Relaxed structures: P63/mmc BaNiO3(10-10) on P63/mmc WSe2(0001)

2 cells of BaNiO3(10-10) on 6 of WSe2(0001), with [1-210] along [1-100]; the film is strained by +3.9% and +1.8% in the plane and −1.2% along its normal. The learned potential PET-MAD placed the film on the substrate, for up to three pairs of terminations. DFT then relaxed up to 6 Å on each side of the interface, with the rest of the substrate held and the rest of the film rigid, and the same atoms of each slab alone.

The interface (20 Ba, 20 Ni, 60 O, 48 Se and 24 W atoms), relaxed in r2SCAN+rVV10:
172
Lattice="0 5.7146 0 -9.8979 0 0 0 0 61.44" pbc="T T F"
Se -8.242 0.946 6.508
Se -4.942 0.946 6.508
Se -1.643 0.946 6.508
Se -9.892 3.803 6.508
Se -6.592 3.803 6.508
Se -3.293 3.803 6.508
W -9.894 1.898 8.171
W -6.595 1.898 8.171
W -3.296 1.898 8.171
W -8.245 4.755 8.171
W -4.945 4.755 8.171
W -1.646 4.755 8.171
Se -8.245 0.945 9.832
Se -4.945 0.945 9.832
Se -1.646 0.945 9.832
Se -9.894 3.803 9.832
Se -6.595 3.803 9.832
Se -3.296 3.803 9.832
Se -6.599 1.905 13.148
Se -3.299 1.905 13.148
Se 0 1.905 13.148
Se -8.248 4.762 13.148
Se -4.949 4.762 13.148
Se -1.65 4.762 13.148
W -8.248 0.952 14.814
W -4.949 0.952 14.814
W -1.65 0.952 14.814
W -6.599 3.81 14.814
W -3.299 3.81 14.814
W 0 3.81 14.814
Se -6.599 1.905 16.48
Se -3.299 1.905 16.48
Se 0 1.905 16.48
Se -8.248 4.762 16.48
Se -4.949 4.762 16.48
Se -1.65 4.762 16.48
Se -8.248 0.952 19.689
Se -4.949 0.952 19.689
Se -1.65 0.952 19.689
Se -6.599 3.81 19.689
Se -3.299 3.81 19.689
Se 0 3.81 19.689
W -6.599 1.905 21.356
W -3.299 1.905 21.356
W 0 1.905 21.356
W -8.248 4.762 21.356
W -4.949 4.762 21.356
W -1.65 4.762 21.356
Se -8.248 0.952 23.022
Se -4.949 0.952 23.022
Se -1.65 0.952 23.022
Se -6.599 3.81 23.022
Se -3.299 3.81 23.022
Se 0 3.81 23.022
Se -9.888 1.923 26.327
Se -6.585 1.923 26.32
Se -3.286 1.922 26.333
Se -8.238 4.785 26.329
Se -4.935 4.785 26.327
Se -1.638 4.783 26.327
W -8.232 0.984 27.994
W -4.944 0.975 27.998
W -1.633 0.967 28
W -9.892 3.826 27.992
W -6.583 3.821 27.987
W -3.284 3.833 27.993
Se -8.23 4.792 29.639
Se -9.885 1.921 29.666
Se -6.588 1.927 29.676
Se -3.286 1.917 29.651
Se -4.944 4.785 29.659
Se -1.635 4.78 29.674
O -8.336 0.581 32.742
O -3.385 0.576 32.744
Ba -8.668 3.426 32.793
Ba -3.699 3.447 32.785
O -5.844 1.83 33.459
O -0.899 1.831 33.462
O -5.846 5.042 33.46
O -0.898 5.041 33.462
Ni -9.574 0.578 34.138
Ni -7.085 0.579 34.126
Ni -4.625 0.579 34.138
Ni -2.137 0.579 34.129
O -8.32 1.813 34.858
O -3.371 1.817 34.854
O -8.32 5.056 34.854
O -3.371 5.058 34.858
O -5.854 0.579 35.574
O -0.904 0.579 35.575
Ba -6.204 3.436 35.795
Ba -1.259 3.436 35.8
Ba -8.72 0.579 37.356
Ba -3.774 0.579 37.357
O -8.906 3.436 37.547
O -3.957 3.436 37.547
O -6.431 2.194 38.266
O -1.482 2.194 38.266
O -6.431 4.678 38.266
O -1.482 4.678 38.266
Ni -7.668 3.437 38.975
Ni -5.193 3.436 38.976
Ni -2.72 3.437 38.975
Ni -0.244 3.436 38.976
O -8.905 2.193 39.684
O -3.956 2.193 39.684
O -8.906 4.679 39.685
O -3.957 4.679 39.685
O -6.431 3.436 40.404
O -1.482 3.436 40.404
Ba -6.431 0.579 40.575
Ba -1.483 0.579 40.575
Ba -8.906 3.436 42.182
Ba -3.957 3.436 42.182
O -8.906 0.578 42.354
O -3.957 0.578 42.354
O -6.431 1.821 43.073
O -1.482 1.821 43.073
O -6.431 5.051 43.073
O -1.482 5.051 43.073
Ni -7.668 0.58 43.782
Ni -5.193 0.579 43.783
Ni -2.72 0.58 43.782
Ni -0.244 0.579 43.783
O -8.906 1.822 44.492
O -3.957 1.822 44.492
O -8.905 5.051 44.491
O -3.956 5.051 44.491
O -6.431 0.579 45.211
O -1.482 0.579 45.211
Ba -6.431 3.436 45.383
Ba -1.483 3.436 45.383
Ba -8.906 0.579 46.989
Ba -3.957 0.579 46.989
O -8.906 3.436 47.161
O -3.957 3.436 47.161
O -6.431 2.194 47.88
O -1.482 2.194 47.88
O -6.431 4.678 47.88
O -1.482 4.678 47.88
Ni -7.668 3.437 48.589
Ni -5.193 3.436 48.59
Ni -2.72 3.437 48.589
Ni -0.244 3.436 48.59
O -8.905 2.193 49.298
O -3.956 2.193 49.298
O -8.906 4.679 49.299
O -3.957 4.679 49.299
O -6.431 3.436 50.018
O -1.482 3.436 50.018
Ba -6.431 0.579 50.19
Ba -1.483 0.579 50.19
Ba -8.91 3.435 51.774
Ba -3.961 3.435 51.774
O -8.895 0.582 52.009
O -3.946 0.582 52.009
O -6.421 1.831 52.739
O -1.472 1.831 52.739
O -6.421 5.043 52.739
O -1.472 5.043 52.739
Ni -7.669 0.581 53.46
Ni -5.176 0.581 53.461
Ni -2.72 0.581 53.46
Ni -0.227 0.581 53.461
O -8.896 1.844 54.127
O -3.947 1.844 54.127
O -8.895 5.029 54.125
O -3.946 5.029 54.125
Ba -6.437 3.442 54.822
Ba -1.488 3.442 54.822
O -6.424 0.579 54.853
O -1.475 0.579 54.853

The strained slab of P63/mmc BaNiO3(10-10) alone (20 Ba, 20 Ni and 60 O atoms), relaxed in r2SCAN+rVV10:
100
Lattice="0 5.7146 0 -9.8979 0 0 0 0 35.84" pbc="T T F"
O -8.335 0.58 6.877
O -3.386 0.58 6.878
Ba -8.665 3.437 6.917
Ba -3.714 3.438 6.917
O -5.842 1.835 7.596
O -0.893 1.835 7.596
O -5.842 5.04 7.596
O -0.894 5.04 7.596
Ni -9.572 0.58 8.273
Ni -7.084 0.58 8.261
Ni -4.623 0.58 8.273
Ni -2.135 0.58 8.262
O -8.319 1.821 8.985
O -3.37 1.821 8.985
O -8.319 5.054 8.985
O -3.37 5.054 8.985
O -5.851 0.58 9.71
O -0.902 0.58 9.71
Ba -6.199 3.437 9.943
Ba -1.251 3.437 9.943
Ba -8.707 0.58 11.499
Ba -3.759 0.58 11.499
O -8.85 3.437 11.693
O -3.901 3.437 11.693
O -6.375 2.195 12.413
O -1.426 2.195 12.413
O -6.376 4.68 12.413
O -1.427 4.68 12.413
Ni -7.613 3.438 13.122
Ni -5.138 3.437 13.122
Ni -2.664 3.438 13.122
Ni -0.189 3.437 13.122
O -8.849 2.195 13.831
O -3.9 2.195 13.831
O -8.85 4.681 13.831
O -3.901 4.681 13.831
O -6.375 3.437 14.551
O -1.426 3.437 14.551
Ba -6.376 0.58 14.722
Ba -1.427 0.58 14.722
Ba -8.85 3.437 16.328
Ba -3.901 3.437 16.328
O -8.85 0.58 16.5
O -3.901 0.58 16.5
O -6.376 1.822 17.22
O -1.427 1.822 17.22
O -6.375 5.053 17.22
O -1.426 5.053 17.22
Ni -7.613 0.581 17.929
Ni -5.138 0.58 17.929
Ni -2.664 0.581 17.929
Ni -0.189 0.58 17.929
O -8.85 1.823 18.638
O -3.901 1.823 18.638
O -8.849 5.052 18.638
O -3.9 5.052 18.638
O -6.375 0.58 19.358
O -1.426 0.58 19.358
Ba -6.376 3.437 19.529
Ba -1.427 3.437 19.529
Ba -8.85 0.58 21.136
Ba -3.901 0.58 21.136
O -8.85 3.437 21.307
O -3.901 3.437 21.307
O -6.375 2.195 22.027
O -1.426 2.195 22.027
O -6.376 4.68 22.027
O -1.427 4.68 22.027
Ni -7.613 3.438 22.736
Ni -5.138 3.437 22.736
Ni -2.664 3.438 22.736
Ni -0.189 3.437 22.736
O -8.849 2.195 23.445
O -3.9 2.195 23.445
O -8.85 4.681 23.445
O -3.901 4.681 23.445
O -6.375 3.437 24.165
O -1.426 3.437 24.165
Ba -6.376 0.58 24.336
Ba -1.427 0.58 24.336
Ba -8.855 3.437 25.921
Ba -3.906 3.437 25.921
O -8.839 0.583 26.156
O -3.89 0.583 26.156
O -6.365 1.833 26.886
O -1.416 1.833 26.886
O -6.365 5.045 26.886
O -1.416 5.045 26.886
Ni -7.613 0.582 27.606
Ni -5.12 0.582 27.608
Ni -2.664 0.582 27.606
Ni -0.171 0.582 27.608
O -8.84 1.845 28.274
O -3.891 1.845 28.274
O -8.84 5.03 28.271
O -3.891 5.03 28.271
O -6.368 0.58 29
O -1.419 0.58 29
Ba -6.381 3.443 28.968
Ba -1.432 3.443 28.968
